Relaxed structures from a DFT study of one Pb atom on free-standing monolayer h-BN with a four-atom hole (one B and its three neighbours)

They can include metastable forms and reference structures, such as a clean host or a free molecule. Learned potentials proposed many of the starting structures, and made any amorphous part.

A slab (B35N33Pb), relaxed in r2SCAN+rVV10:
69
Lattice="14.9964 0 0 -7.4982 12.9873 0 0 0 14" pbc="T T F"
N 2.284 1.319 6.023
N 12.71 1.319 6.023
N 4.93 1.428 6.048
N 10.064 1.428 6.048
B 3.621 2.091 6.033
B 11.373 2.091 6.033
B 6.215 2.152 6.041
B 8.779 2.152 6.041
N 3.701 3.556 6.048
N 6.234 3.6 6.026
N 8.76 3.6 6.026
N 11.293 3.556 6.049
B 4.971 4.307 6.042
B 7.497 4.329 6.025
B 10.023 4.307 6.042
N 7.497 5.787 6.027
B 6.253 6.527 6.042
B 8.741 6.528 6.042
N 6.269 8.003 6.049
N 8.725 8.003 6.049
B 7.497 8.805 6.034
N 7.497 10.349 6.024
B 7.497 -0.001 6.095
N 7.497 1.443 6.055
B -1.022 2.129 6.079
B 1.02 2.129 6.079
N -1.218 3.576 6.122
N 1.215 3.576 6.122
B -2.473 4.299 6.096
B -0.001 4.34 6.136
B 2.47 4.299 6.096
N -2.498 5.757 6.117
N 2.495 5.757 6.117
N 4.998 5.772 6.056
N 9.996 5.772 6.056
B -3.75 6.494 6.096
B -1.254 6.491 6.147
B 1.251 6.491 6.147
B 3.747 6.494 6.096
N -3.762 7.947 6.117
N 3.76 7.947 6.117
B -5.012 8.697 6.097
B -2.505 8.657 6.147
B 2.502 8.657 6.147
B 5.01 8.697 6.097
N -5.01 10.146 6.123
N 5.008 10.146 6.123
B -3.741 10.817 6.136
B -1.252 10.827 6.147
B 1.249 10.826 6.147
B 3.738 10.817 6.137
B -6.167 11.039 6.08
B 6.164 11.039 6.08
N -3.794 12.252 6.122
N -1.266 12.271 6.116
N 1.263 12.271 6.117
N 3.791 12.252 6.122
B -5.145 12.807 6.079
B 5.143 12.807 6.079
B -2.541 12.978 6.096
B 2.538 12.978 6.096
N -0.001 5.776 6.154
N -1.254 7.935 6.161
N 1.251 7.935 6.161
B -0.001 8.658 6.165
N -2.497 10.099 6.154
N -0.001 10.105 6.16
N 2.495 10.099 6.154
Pb 0 0.001 7.977
